Relaxed structures: P4/mmm TiAlN2(001) [rock salt (100)] on Fm-3m Al(100)

9 cells of TiAlN2(001) on 10 of Al(100), with [010] along [01-2]; the film is strained by +1.4% and +1.4% in the plane and −0.7% along its normal. The learned potential PET-MAD placed the film on the substrate, for up to three pairs of terminations. DFT then relaxed up to 6 Å on each side of the interface, with the rest of the substrate held and the rest of the film rigid, and the same atoms of each slab alone.

The interface (87 Al, 54 N and 27 Ti atoms), relaxed in r2SCAN+rVV10:
168
Lattice="2.8127 8.4381 0 -8.4381 2.8127 0 0 0 38.4" pbc="T T F"
Al -1.409 1.403 7.671
Al -7.034 4.216 7.671
Al -4.221 4.216 7.671
Al -1.409 4.216 7.671
Al 1.404 4.216 7.671
Al -4.221 7.028 7.671
Al -1.409 7.028 7.671
Al 1.404 7.028 7.671
Al -4.221 9.841 7.671
Al -1.409 9.841 7.671
Al -5.628 2.811 9.7
Al -2.815 2.811 9.7
Al -0.003 2.811 9.7
Al -5.628 5.624 9.7
Al -2.815 5.624 9.7
Al -0.003 5.624 9.7
Al -5.628 8.436 9.7
Al -2.815 8.436 9.7
Al -0.003 8.436 9.7
Al 2.81 8.436 9.7
Al -4.219 1.406 11.714
Al -1.407 1.406 11.714
Al -7.032 4.219 11.714
Al -4.219 4.219 11.714
Al -1.407 4.219 11.714
Al 1.406 4.219 11.714
Al -4.219 7.032 11.714
Al -1.407 7.032 11.714
Al 1.406 7.032 11.714
Al -4.219 9.844 11.714
Al -8.402 2.815 13.69
Al -5.625 2.812 13.687
Al -2.848 2.807 13.691
Al -0.003 2.847 13.69
Al -2.845 5.633 13.697
Al 0.001 5.623 13.687
Al -5.615 5.657 13.697
Al -5.592 8.425 13.697
Al -2.822 8.403 13.697
Al 0.005 8.402 13.691
Al -1.402 1.405 15.602
Al -6.973 4.262 15.709
Al -4.218 4.274 15.734
Al -1.45 4.273 15.709
Al -6.971 7.028 15.736
Al -1.461 7.027 15.73
Al 1.455 6.969 15.706
Al -4.218 9.784 15.732
Al -1.464 9.795 15.706
Al -4.215 7.029 15.913
Al 0.104 8.406 17.547
Al 0.03 0.092 17.555
Al -2.841 2.702 17.551
Al -5.625 2.808 17.631
Al -0.099 2.839 17.56
Al 0.003 5.624 17.631
Al -3.17 5.279 18.206
Al -5.941 5.975 18.201
Al -2.467 8.039 18.211
Al -5.234 8.752 18.206
Ti -5.125 4.13 20.134
Ti 1.357 5.12 20.133
Ti -1.324 6.082 20.14
Ti -4.204 7.009 20.127
Ti -3.275 9.887 20.139
Ti 0.484 2.26 20.183
Ti -2.267 3.253 20.183
Ti 2.304 7.948 20.187
Ti -0.447 8.94 20.188
N -1.389 1.382 20.435
N -3.242 5.119 20.351
N -6.091 6.048 20.35
N -2.312 7.966 20.353
N -5.16 8.897 20.351
N -4.188 2.317 20.452
N -7.026 3.259 20.454
N -0.454 4.183 20.454
N 0.489 7.02 20.452
Al -1.387 1.383 22.349
Al -3.255 5.135 22.303
Al -6.074 6.061 22.302
Al -2.329 7.954 22.306
Al -5.147 8.879 22.303
Al -4.205 2.328 22.366
N 0.495 2.321 22.399
Al -7.009 3.251 22.368
N -2.327 3.265 22.399
N -5.126 4.214 22.38
Al -0.443 4.198 22.367
N 1.444 5.121 22.38
N -1.407 6.082 22.38
N -4.202 7.007 22.357
Al 0.479 7.003 22.366
N 2.363 7.937 22.399
N -0.458 8.882 22.399
N -3.275 9.801 22.38
Ti 0.468 2.31 24.437
Ti -2.318 3.237 24.436
Ti -5.12 4.238 24.437
Ti 1.47 5.118 24.437
Ti -1.43 6.084 24.438
Ti -4.205 7.006 24.427
Ti 2.349 7.961 24.436
Ti -0.429 8.895 24.436
Ti -3.279 9.778 24.438
N -1.386 1.382 24.461
N -4.221 2.326 24.462
N -6.995 3.251 24.462
N -0.444 4.213 24.462
N -3.257 5.126 24.467
N -6.085 6.063 24.467
N 0.479 6.988 24.462
N -2.318 7.949 24.467
N -5.142 8.891 24.467
Al -1.388 1.382 26.518
Al -4.201 2.319 26.518
N 0.487 2.319 26.518
Al -7.013 3.257 26.518
N -2.325 3.257 26.518
N -5.138 4.194 26.518
Al -0.45 4.194 26.518
Al -3.263 5.132 26.518
N 1.425 5.132 26.518
Al -6.076 6.07 26.518
N -1.388 6.07 26.518
N -4.201 7.007 26.518
Al 0.487 7.007 26.518
Al -2.326 7.945 26.518
N 2.362 7.945 26.518
Al -5.138 8.882 26.518
N -0.45 8.882 26.518
N -3.263 9.82 26.518
N -1.389 1.382 28.574
N -4.202 2.319 28.574
Ti 0.487 2.32 28.583
N -7.014 3.257 28.574
Ti -2.326 3.257 28.583
Ti -5.138 4.195 28.583
N -0.451 4.195 28.574
N -3.264 5.132 28.574
Ti 1.425 5.133 28.583
N -6.077 6.07 28.574
Ti -1.388 6.07 28.583
Ti -4.201 7.008 28.583
N 0.486 7.007 28.574
N -2.327 7.945 28.574
Ti 2.362 7.945 28.583
N -5.139 8.882 28.574
Ti -0.451 8.883 28.583
Ti -3.263 9.82 28.583
Al -1.387 1.384 30.631
Al -4.199 2.322 30.631
Al -7.012 3.259 30.631
Al -0.449 4.197 30.631
Al -3.262 5.134 30.631
Al -6.074 6.072 30.631
Al 0.488 7.009 30.631
Al -2.324 7.947 30.631
Al -5.137 8.885 30.631
N 0.481 2.321 30.717
N -2.332 3.259 30.717
N -5.144 4.196 30.717
N 1.419 5.134 30.717
N -1.394 6.071 30.717
N -4.207 7.009 30.717
N 2.356 7.947 30.717
N -0.457 8.884 30.717
N -3.269 9.822 30.717

The strained slab of P4/mmm TiAlN2(001) [rock salt (100)] alone (27 Al, 54 N and 27 Ti atoms), relaxed in r2SCAN+rVV10:
108
Lattice="2.8127 8.4381 0 -8.4381 2.8127 0 0 0 24" pbc="T T F"
N -1.38 1.373 6.783
N -4.193 2.31 6.783
Ti 0.495 2.31 6.81
N -7.005 3.248 6.783
Ti -2.318 3.248 6.81
Ti -5.13 4.185 6.81
N -0.443 4.185 6.783
N -3.255 5.123 6.783
Ti 1.432 5.123 6.81
N -6.068 6.06 6.783
Ti -1.38 6.06 6.81
Ti -4.193 6.998 6.81
N 0.495 6.998 6.783
N -2.318 7.936 6.783
Ti 2.37 7.935 6.81
N -5.13 8.873 6.783
Ti -0.443 8.873 6.81
Ti -3.255 9.811 6.81
Al -1.38 1.373 8.845
Al -4.193 2.31 8.845
N 0.495 2.31 8.829
Al -7.005 3.248 8.845
N -2.318 3.248 8.829
N -5.13 4.185 8.829
Al -0.442 4.185 8.845
Al -3.255 5.123 8.845
N 1.433 5.123 8.829
Al -6.068 6.06 8.845
N -1.38 6.06 8.829
N -4.193 6.998 8.829
Al 0.495 6.998 8.845
Al -2.318 7.936 8.845
N 2.37 7.935 8.829
Al -5.13 8.873 8.845
N -0.443 8.873 8.829
N -3.255 9.81 8.829
N -1.381 1.373 10.907
N -4.194 2.31 10.907
Ti 0.494 2.31 10.911
N -7.006 3.248 10.907
Ti -2.318 3.248 10.911
Ti -5.131 4.186 10.911
N -0.443 4.186 10.907
N -3.256 5.123 10.907
Ti 1.433 5.123 10.911
N -6.069 6.061 10.907
Ti -1.381 6.061 10.911
Ti -4.193 6.998 10.911
N 0.494 6.998 10.907
N -2.318 7.936 10.907
Ti 2.369 7.936 10.911
N -5.131 8.873 10.907
Ti -0.443 8.873 10.911
Ti -3.256 9.81 10.911
Al -1.381 1.373 12.979
Al -4.194 2.311 12.979
N 0.494 2.311 12.979
Al -7.006 3.248 12.979
N -2.318 3.248 12.979
N -5.131 4.186 12.979
Al -0.443 4.186 12.979
Al -3.256 5.123 12.979
N 1.432 5.123 12.979
Al -6.069 6.061 12.979
N -1.381 6.061 12.979
N -4.194 6.998 12.979
Al 0.494 6.998 12.979
Al -2.318 7.936 12.979
N 2.369 7.936 12.979
Al -5.131 8.873 12.979
N -0.443 8.874 12.979
N -3.256 9.811 12.979
N -1.382 1.373 15.035
N -4.194 2.311 15.035
Ti 0.494 2.311 15.044
N -7.007 3.248 15.035
Ti -2.319 3.249 15.044
Ti -5.131 4.186 15.044
N -0.444 4.186 15.035
N -3.257 5.123 15.035
Ti 1.432 5.124 15.044
N -6.069 6.061 15.035
Ti -1.381 6.061 15.044
Ti -4.194 6.999 15.044
N 0.493 6.998 15.035
N -2.319 7.936 15.035
Ti 2.369 7.936 15.044
N -5.132 8.873 15.035
Ti -0.443 8.874 15.044
Ti -3.256 9.812 15.044
Al -1.379 1.375 17.092
Al -4.192 2.313 17.092
Al -7.005 3.25 17.092
Al -0.442 4.188 17.092
Al -3.255 5.125 17.092
Al -6.067 6.063 17.092
Al 0.496 7.001 17.092
Al -2.317 7.938 17.092
Al -5.13 8.876 17.092
N 0.488 2.312 17.179
N -2.325 3.25 17.179
N -5.137 4.187 17.179
N 1.426 5.125 17.179
N -1.387 6.063 17.179
N -4.2 7 17.179
N 2.363 7.938 17.179
N -0.449 8.875 17.179
N -3.262 9.813 17.179

The interface (87 Al, 54 N and 27 Ti atoms), relaxed in r2SCAN+rVV10:
168
Lattice="2.8127 8.4381 0 -8.4381 2.8127 0 0 0 36" pbc="T T F"
Al -1.409 1.403 6.535
Al -7.034 4.216 6.535
Al -4.221 4.216 6.535
Al -1.409 4.216 6.535
Al 1.404 4.216 6.535
Al -4.221 7.028 6.535
Al -1.409 7.028 6.535
Al 1.404 7.028 6.535
Al -4.221 9.841 6.535
Al -1.409 9.841 6.535
Al -5.628 2.811 8.565
Al -2.815 2.811 8.565
Al -0.003 2.811 8.565
Al -5.628 5.624 8.565
Al -2.815 5.624 8.565
Al -0.003 5.624 8.565
Al -5.628 8.436 8.565
Al -2.815 8.436 8.565
Al -0.003 8.436 8.565
Al 2.81 8.436 8.565
Al -4.219 1.406 10.579
Al -1.407 1.406 10.579
Al -7.032 4.219 10.579
Al -4.219 4.219 10.579
Al -1.407 4.219 10.579
Al 1.406 4.219 10.579
Al -4.219 7.032 10.579
Al -1.407 7.032 10.579
Al 1.406 7.032 10.579
Al -4.219 9.844 10.579
Al 0 0.002 12.549
Al -2.813 5.627 12.549
Al -5.667 2.811 12.56
Al -2.816 2.855 12.561
Al 0.003 2.852 12.571
Al -5.664 5.63 12.571
Al 0.038 5.623 12.572
Al -5.629 8.402 12.571
Al -2.81 8.398 12.56
Al 0.041 8.442 12.561
Al -4.221 1.41 14.475
Al -1.335 1.4 14.552
Al -1.319 4.208 14.612
Al -7.019 4.309 14.612
Al -4.211 4.295 14.553
Al 1.392 6.946 14.615
Al -4.307 7.049 14.613
Al -1.417 6.964 14.552
Al -4.292 9.857 14.552
Al 1.406 4.222 14.873
Al -5.592 2.797 16.359
Al -2.835 2.782 16.357
Al -2.793 8.478 16.359
Al -0.038 8.465 16.356
Al -0.001 0.004 16.501
Al -2.812 5.63 16.501
Al -0.253 3.063 17.027
Al -5.869 5.383 17.026
Al 0.238 5.883 17.026
Al -5.377 8.207 17.025
Al -2.381 2.295 19.009
Al -5.096 3.259 19.008
Al -4.128 6.117 19.048
Al -0.533 8.017 19.005
Al -3.249 8.982 19.01
N -0.458 3.261 19.091
Al -7.962 4.138 19.05
Al 1.404 4.231 19.132
N -6.064 5.183 19.091
Al -1.5 5.159 19.052
N 0.434 6.093 19.09
Al 2.332 7.136 19.05
N -5.173 8.014 19.09
N -1.428 0.481 19.216
N -4.221 1.419 19.225
N -7.015 2.357 19.217
N -3.284 4.213 19.217
N -2.346 7.064 19.217
Ti -1.41 0.478 21.197
Ti -4.22 1.419 21.214
N 0.473 1.421 21.24
Ti -7.034 2.361 21.197
Ti -0.48 3.277 21.162
Ti -3.283 4.233 21.197
N 1.403 4.232 21.2
Ti -6.08 5.161 21.161
N -1.407 5.162 21.24
N -4.223 6.114 21.241
Ti 0.451 6.118 21.161
Ti -2.349 7.045 21.197
N 2.335 7.042 21.24
Ti -5.15 7.996 21.161
N -2.345 2.354 21.274
N -5.155 3.294 21.274
N -0.475 7.981 21.275
N -3.285 8.924 21.274
N -1.405 0.479 23.324
N -4.221 1.419 23.331
Al 0.471 1.424 23.292
N -7.038 2.359 23.324
Al -2.341 2.356 23.3
Al -5.158 3.299 23.3
N -0.462 3.295 23.299
N -3.281 4.236 23.324
Al 1.404 4.232 23.274
N -6.097 5.178 23.299
Al -1.403 5.165 23.291
Al -4.226 6.112 23.293
N 0.468 6.098 23.299
N -2.349 7.041 23.324
Al 2.337 7.04 23.292
N -5.168 7.981 23.299
Al -0.472 7.978 23.301
Al -3.288 8.921 23.3
Ti -1.409 0.481 25.383
Ti -4.221 1.419 25.383
N 0.467 1.419 25.383
Ti -7.034 2.357 25.383
N -2.346 2.357 25.383
N -5.159 3.294 25.383
Ti -0.471 3.294 25.383
Ti -3.284 4.232 25.383
N 1.404 4.232 25.383
Ti -6.096 5.169 25.383
N -1.409 5.169 25.383
N -4.221 6.107 25.383
Ti 0.467 6.107 25.383
Ti -2.346 7.044 25.383
N 2.342 7.044 25.383
Ti -5.159 7.982 25.383
N -0.471 7.982 25.383
N -3.284 8.92 25.383
N -1.41 0.482 27.444
N -4.223 1.419 27.444
Al 0.468 1.419 27.445
N -7.036 2.357 27.444
Al -2.345 2.357 27.445
Al -5.157 3.294 27.445
N -0.473 3.294 27.444
N -3.286 4.232 27.444
Al 1.406 4.232 27.445
N -6.098 5.17 27.444
Al -1.407 5.17 27.445
Al -4.22 6.107 27.445
N 0.465 6.107 27.444
N -2.348 7.045 27.444
Al 2.343 7.045 27.445
N -5.161 7.982 27.444
Al -0.469 7.982 27.445
Al -3.282 8.92 27.445
Ti -1.413 0.481 29.434
Ti -4.226 1.418 29.434
Ti -7.038 2.356 29.434
Ti -0.475 3.294 29.434
Ti -3.288 4.231 29.434
Ti -6.101 5.169 29.434
Ti 0.462 6.106 29.434
Ti -2.35 7.044 29.434
Ti -5.163 7.981 29.434
N 0.462 1.419 29.475
N -2.35 2.357 29.475
N -5.163 3.294 29.475
N 1.4 4.232 29.475
N -1.413 5.169 29.475
N -4.226 6.107 29.475
N 2.337 7.044 29.475
N -0.475 7.982 29.475
N -3.288 8.919 29.475

The strained slab of P4/mmm TiAlN2(001) [rock salt (100)] alone (27 Al, 54 N and 27 Ti atoms), relaxed in r2SCAN+rVV10:
108
Lattice="2.8127 8.4381 0 -8.4381 2.8127 0 0 0 24" pbc="T T F"
N -1.41 0.482 6.787
N -4.222 1.42 6.787
N -7.035 2.358 6.787
N -0.472 3.295 6.787
N -3.285 4.232 6.787
N -6.097 5.17 6.787
N 0.466 6.108 6.787
N -2.347 7.045 6.787
N -5.16 7.983 6.787
Al 0.467 1.42 6.9
Al -2.346 2.357 6.899
Al -5.159 3.295 6.9
Al 1.404 4.232 6.899
Al -1.409 5.17 6.9
Al -4.221 6.107 6.9
Al 2.342 7.045 6.9
Al -0.471 7.983 6.9
Al -3.284 8.92 6.9
Ti -1.408 0.482 8.924
Ti -4.221 1.419 8.924
N 0.467 1.419 8.933
Ti -7.034 2.357 8.924
N -2.346 2.357 8.933
N -5.159 3.295 8.933
Ti -0.471 3.294 8.924
Ti -3.283 4.232 8.924
N 1.404 4.232 8.933
Ti -6.096 5.17 8.924
N -1.408 5.17 8.933
N -4.221 6.107 8.933
Ti 0.467 6.107 8.924
Ti -2.346 7.045 8.924
N 2.342 7.045 8.933
Ti -5.158 7.982 8.924
N -0.471 7.982 8.933
N -3.283 8.92 8.933
N -1.407 0.482 11.014
N -4.22 1.419 11.014
Al 0.468 1.419 11.005
N -7.033 2.356 11.014
Al -2.345 2.357 11.005
Al -5.158 3.294 11.005
N -0.47 3.294 11.014
N -3.283 4.232 11.014
Al 1.405 4.232 11.005
N -6.095 5.169 11.014
Al -1.407 5.169 11.005
Al -4.22 6.107 11.005
N 0.468 6.107 11.014
N -2.345 7.044 11.014
Al 2.343 7.044 11.005
N -5.158 7.982 11.014
Al -0.47 7.982 11.005
Al -3.283 8.919 11.005
Ti -1.407 0.481 13.084
Ti -4.22 1.418 13.084
N 0.468 1.418 13.084
Ti -7.032 2.356 13.084
N -2.345 2.356 13.084
N -5.157 3.293 13.084
Ti -0.469 3.293 13.084
Ti -3.282 4.231 13.084
N 1.406 4.231 13.084
Ti -6.095 5.169 13.084
N -1.407 5.169 13.084
N -4.22 6.106 13.084
Ti 0.468 6.106 13.084
Ti -2.345 7.044 13.084
N 2.343 7.044 13.084
Ti -5.157 7.981 13.084
N -0.469 7.981 13.084
N -3.282 8.919 13.084
N -1.409 0.481 15.145
N -4.221 1.419 15.145
Al 0.47 1.419 15.146
N -7.034 2.356 15.145
Al -2.343 2.356 15.146
Al -5.156 3.294 15.146
N -0.471 3.294 15.145
N -3.284 4.231 15.145
Al 1.407 4.231 15.146
N -6.097 5.169 15.145
Al -1.405 5.169 15.146
Al -4.218 6.106 15.146
N 0.466 6.106 15.145
N -2.346 7.044 15.145
Al 2.345 7.044 15.146
N -5.159 7.981 15.145
Al -0.468 7.981 15.146
Al -3.281 8.919 15.146
Ti -1.411 0.48 17.136
Ti -4.224 1.418 17.136
Ti -7.037 2.355 17.136
Ti -0.474 3.293 17.136
Ti -3.286 4.23 17.136
Ti -6.099 5.168 17.136
Ti 0.464 6.106 17.136
Ti -2.349 7.043 17.136
Ti -5.162 7.981 17.136
N 0.464 1.418 17.176
N -2.349 2.356 17.176
N -5.162 3.293 17.176
N 1.401 4.231 17.176
N -1.411 5.169 17.176
N -4.224 6.106 17.176
N 2.339 7.044 17.176
N -0.474 7.981 17.176
N -3.286 8.919 17.176
